Relaxed surfaces of CrAlO3 (R3c)

Miller indices refer to the conventional cell with roughly a = 4.9 Å, c = 13.3 Å. A slab's termination, or an adsorbate's site, needn't be the most stable one. Unless it was free, the lattice is the bulk crystal's, which may come from another functional.

A (01-12) slab (6 Al, 6 Cr and 18 O atoms, net moment 18 μB), relaxed in r2SCAN with the first 10 atoms held:
30
Lattice="4.8854 0 0 0 5.2346 0 0 0 23.5695" pbc="T T F"
O 4.217 2.506 10.704
O 3.111 5.123 10.704
Cr 0 0.67 11.102
Cr 2.443 3.288 11.102
O 1.481 1.747 11.89
O 0.962 4.365 11.89
Al 2.443 0.295 12.536
Al 0 2.912 12.536
O 4.073 1.123 12.865
O 3.255 3.741 12.865
O 0.701 2.133 7.223
O 1.742 4.75 7.223
Cr 0.102 0.354 7.607
Cr 2.34 2.971 7.607
O 3.406 1.426 8.307
O 3.922 4.043 8.307
Al 4.849 2.59 8.935
Al 2.479 5.207 8.935
O 0.817 0.762 9.342
O 1.626 3.379 9.342
O 1.772 0.242 14.246
O 0.671 2.859 14.246
Cr 4.863 1.018 14.709
Cr 2.465 3.635 14.709
O 3.415 2.091 15.583
O 3.913 4.709 15.583
Al 2.3 0.625 15.993
Al 0.142 3.243 15.993
O 0.842 1.575 16.41
O 1.601 4.192 16.41

A (11-20) slab (10 Al, 10 Cr and 30 O atoms, net moment 30 μB), relaxed in r2SCAN:
50
Lattice="5.2346 0 0 0.6752 7.1283 0 0 0 25.9739" pbc="T T F"
O 1.082 0.792 7.215
O 3.439 5.323 7.37
O 4.759 3.186 7.505
Al 5.011 1.499 8.145
Cr 2.988 3.584 8.122
Cr 3.137 7.085 8.052
Al 5.058 4.956 8.215
O 5.131 6.736 8.7
O 3.102 1.745 8.842
O 1.375 4.368 9.045
O 3.984 4.317 9.649
O 0.488 1.767 9.793
O 2.531 6.731 9.877
Al 2.278 1.431 10.501
Cr 0.674 7.122 10.519
Cr 0.339 3.551 10.569
Al 2.545 5.005 10.567
O 2.169 3.162 11.213
O 0.78 5.324 11.355
O 3.701 0.785 11.494
O 1.076 0.766 12.027
O 3.399 5.324 12.183
O 4.79 3.161 12.328
Al 4.861 1.424 12.975
Cr 2.949 3.561 12.994
Al 5.199 4.988 12.999
Cr 3.287 7.125 12.98
O 5.128 6.725 13.646
O 3.062 1.76 13.791
O 1.413 4.33 13.947
O 4.038 4.349 14.48
O 0.442 1.76 14.619
O 2.507 6.726 14.76
Al 2.208 1.441 15.407
Cr 0.677 7.115 15.405
Cr 0.337 3.558 15.455
Al 2.615 4.995 15.473
O 2.193 3.167 16.097
O 0.825 5.331 16.181
O 3.647 0.753 16.325
O 1.037 0.804 16.929
O 3.439 5.309 17.132
O 4.794 3.172 17.274
Al 4.72 1.392 17.759
Al 5.348 5.063 17.829
Cr 2.651 0.02 17.852
Cr 2.799 3.521 17.922
O 5.097 6.75 18.469
O 3.101 1.759 18.604
O 1.42 4.356 18.759

A (0001) slab (6 Al, 6 Cr and 18 O atoms, net moment 18 μB), relaxed in r2SCAN with the first 12 atoms held:
30
Lattice="4.8854 0 0 -2.4427 4.2309 0 0 0 27.0528" pbc="T T F"
Cr 0 0 11.093
Al 0 2.821 11.55
O -0.669 1.324 12.425
O 1.63 2.99 12.425
O -0.962 4.148 12.425
Cr 2.443 1.41 13.298
Al 0 0 13.755
O 3.255 0.169 14.63
O 0.962 1.327 14.63
O 3.111 2.735 14.63
Cr 0 2.821 15.503
Al 2.443 1.41 15.959
Al 0 0 7.884
O 1.684 0.098 8.016
O 3.959 1.41 8.016
O 1.685 2.723 8.016
Cr 0 2.821 8.936
Al 2.443 1.41 9.145
O 0.824 1.549 10.216
O -1.513 2.743 10.216
O 0.689 4.17 10.216
O -0.804 1.551 16.859
O 1.501 2.759 16.859
O -0.697 4.151 16.859
Cr 0 0 17.841
Al 0 2.821 18.097
O 0.704 1.406 19.046
O -1.578 2.918 19.046
O 0.873 4.138 19.046
Cr 2.443 1.41 19.508

A (11-23) slab (10 Al, 10 Cr and 30 O atoms, net moment 30 μB), relaxed in r2SCAN with the first 16 atoms held:
50
Lattice="5.2346 0 0 2.2797 8.1489 0 0 0 24.7427" pbc="T T F"
O 3.69 7.579 10.412
O 2.168 2.409 10.542
Cr 5.567 2.836 11.192
Al 5.192 0.012 11.414
O 3.403 0.599 12.065
O 4.785 5.808 12.195
O 4.027 3.356 12.321
Cr 2.95 5.032 12.261
O 0.786 1.334 12.423
Al 2.575 2.209 12.482
O 1.41 3.823 12.548
O 2.168 6.802 12.679
Cr 5.567 7.229 13.329
Al 5.192 4.405 13.55
O 3.403 4.992 14.202
O 2.506 2.052 14.332
O 0.342 0.004 7.728
Al 4.277 7.789 7.758
O 1.786 5.117 7.992
O 0.996 2.697 8.062
Cr 5.268 4.343 8.108
O 3.178 0.717 8.201
O 3.793 3.149 8.171
Al 4.806 1.607 8.294
O 4.371 6.15 8.302
Al 2.316 3.619 9.043
Cr 2.472 6.485 9.049
O 5.59 4.363 9.981
O 4.785 1.392 10.12
Cr 2.962 0.647 10.173
O 6.258 7.083 10.213
O 3.038 5.067 10.274
Al 4.785 5.954 10.368
Cr 0.706 1.265 14.361
Al 2.583 6.592 14.549
O 4.037 7.749 14.456
O 4.393 0.072 14.65
O 6.034 5.717 14.575
O 5.116 3.021 14.739
Cr 3.262 3.527 15.591
Al 3.032 0.727 15.686
O 1.175 1.228 16.418
O 2.461 6.477 16.398
Al 5.468 2.85 16.547
Cr 5.934 5.578 16.503
O 1.675 3.917 16.622
O 3.853 1.975 16.677
O 4.506 4.421 16.841
O 5.148 7.416 16.918
Cr 3.399 7.7 17.231
